Relaxed surfaces of Al2GaV3O12 (P-1)

Miller indices refer to the conventional cell with roughly a = 6.5 Å, b = 7.8 Å, c = 9.1 Å, alpha = 96.2°, beta = 107.1°, gamma = 101.5°. A slab's termination, or an adsorbate's site, needn't be the most stable one. Unless it was free, the lattice is the bulk crystal's, which may come from another functional.

A (01-1) slab (8 Al, 4 Ga, 48 O and 12 V atoms), relaxed in r2SCAN:
72
Lattice="6.5604 0 0 -2.3764 10.5318 0 0 0 25.8115" pbc="T T F"
O 0.383 4.939 7.283
O 4.085 1.014 7.427
O 3.378 5.696 7.543
O 3.367 9.2 7.485
O 2.326 3.029 7.564
O 0.508 1.082 7.689
Ga 5.256 5.371 7.879
O -1.28 7.248 7.914
V 5.552 0.301 8.035
Al 2.331 1.158 8.014
V 1.921 4.567 8.019
Al 3.347 7.537 8.081
O 1.508 7.47 8.196
O -0.038 9.794 8.282
V 0.066 8.193 8.692
O 5.135 4.179 9.246
O 5.297 0.248 9.697
O 1.797 4.59 9.686
O 2.423 1.574 9.78
O 3.623 7.456 9.854
O -0.073 8.006 10.384
V 5.176 3.979 10.939
O 5.386 2.373 11.32
V 2.062 1.354 11.377
O 0.71 0.388 11.531
Al 5.39 0.493 11.494
O 3.732 4.578 11.535
V 3.272 7.608 11.468
Al 1.887 4.666 11.592
O -0.033 4.987 11.582
O 1.882 6.541 11.73
Ga -0.045 6.886 11.847
O 2.844 9.16 11.774
O 3.512 0.594 12.074
O 1.764 2.916 12.134
O 4.708 7.136 12.375
O 5.548 0.627 13.436
O 1.931 4.846 13.678
O 0.183 7.169 13.738
Ga 3.739 0.877 13.964
O -1.526 9.135 14.038
O 1.812 1.222 14.081
O 3.728 2.775 14.229
Al 1.808 3.097 14.219
V 0.423 0.154 14.344
O -0.037 3.185 14.277
Al 4.865 7.269 14.318
O 2.984 7.374 14.28
V 1.633 6.408 14.435
O 4.869 5.389 14.491
V 5.079 3.783 14.872
O 1.391 10.288 15.428
O 0.071 0.306 15.958
O 1.271 6.188 16.032
O 1.897 3.173 16.126
O -1.602 7.515 16.114
O 5.12 3.584 16.565
V 1.252 10.101 17.12
O 1.357 8.501 17.53
O 2.187 0.292 17.615
Al 0.347 0.225 17.731
V 1.774 3.196 17.792
Al 1.364 6.604 17.798
V 4.703 7.462 17.777
O 4.975 0.514 17.898
Ga 4.999 2.392 17.933
O 3.187 6.68 18.122
O 1.369 4.734 18.247
O 0.317 2.067 18.268
O -2.048 9.094 18.327
O -0.39 6.748 18.385
O 3.312 2.823 18.529
